Crystal record: NaKZnS2 (P3m1)

NaKZnS2 was modelled from NaLiZnSe2 (P3m1; itself a constructed crystal) by replacing Se by S, then replacing Li by K.

How was it computed?
The geometry is from HSE06 (our DFT code, 420 eV cutoff) under symmetry constraints. Values from r2SCAN (our DFT code) follow a separate relaxation.

Computing times, on virtual CPUs of a shared AMD EPYC server
Method | k-points | One run
HSE06 (our DFT code) | 7×7×4 | 65 s on 2 CPUs
HSE06 (VASP) | 4×4×3 | not given
r2SCAN (our DFT code) | 7×7×4 | 23 s on 1 CPU
TPSS (Quantum ESPRESSO) | 7×7×4 | not given
r2SCAN0 (VASP) | 4×4×2 | not given
RPA@r2SCAN (VASP) | n/a | not given
One run is the wall time to compute the 5-atom cell from scratch, at fixed geometry with those k-points, plus any analysis of its bands, orbitals and charges, which differs between methods. Semilocal runs correct the energies, forces and stresses of HSE06 (VASP) for a coarse k-mesh, and a single run's time leaves them out. The RPA's time for a cell covers about twenty starts of its program, on the primitive cell and several k-meshes, which count as one run.

The cell's proportions changed by 30% as it relaxed. A machine-learned potential finds that this structure, once disturbed, distorts and gains at least 294 meV per atom. The formation energy's elemental references include the S8 molecule.

Where are the atoms?
The crystal is trigonal (P3m1). Its primitive cell in JSON:
{"lattice_angstrom": [[4.7358, 0.0, 0.0], [-2.3679, 4.1013, 0.0], [0.0, 0.0, 6.3169]], "species": ["K", "Na", "Zn", "S", "S"], "fractional": [[0.3333, 0.6667, 0.2817], [0.0, 0.0, 0.9745], [0.6667, 0.3333, 0.6062], [0.3333, 0.6667, 0.7516], [0.6667, 0.3333, 0.249]]}

What does the calculation predict?
Property | Method and value
Band gap (eV) | HSE06 gives 1.30, r2SCAN gives 0.75
Formation energy (eV/atom) | HSE06 gives −0.733, r2SCAN gives −0.807
Volume per atom (Å³) | HSE06 gives 24.54, r2SCAN gives 24.26
Harmonic-mean electron mass (m_e) | r2SCAN gives 0.177

In HSE06 the gap is nearly direct; the valence edge is mainly S p; the conduction edge is mainly Zn s and S s. r2SCAN0 typically makes a semiconductor's gap 0.7 eV too wide. The hybrid r2SCAN0 in the program VASP disagrees on the band gap, giving 2.18 eV. LDA in the program ABINIT disagrees on the band gap, giving 0.21 eV. The cohesive energies that follow leave out zero-point motion and spin-orbit coupling. Auxiliary-field quantum Monte Carlo (AFQMC, in our DFT code with VASP) gives a cohesive energy of 2.66 ± 0.11 eV/atom at the HSE06 geometry, while PBEsol gives 2.72, r2SCAN gives 2.64, Hartree-Fock gives 1.62 and the RPA on Hartree-Fock's orbitals gives 2.44.

What is known of its stability?
At 0 K, PBEsol in our DFT code finds it unstable, with imaginary vibration at the zone centre (down to 112i cm⁻¹). The RPA's numerical error is about 5 meV per atom in a crystal with a clear gap and 15 in one without, or at times three times that, so it doesn't resolve smaller differences. In RPA@r2SCAN (VASP), at the HSE06 geometry, this crystal's formation energy from the elements is −0.890 eV/atom.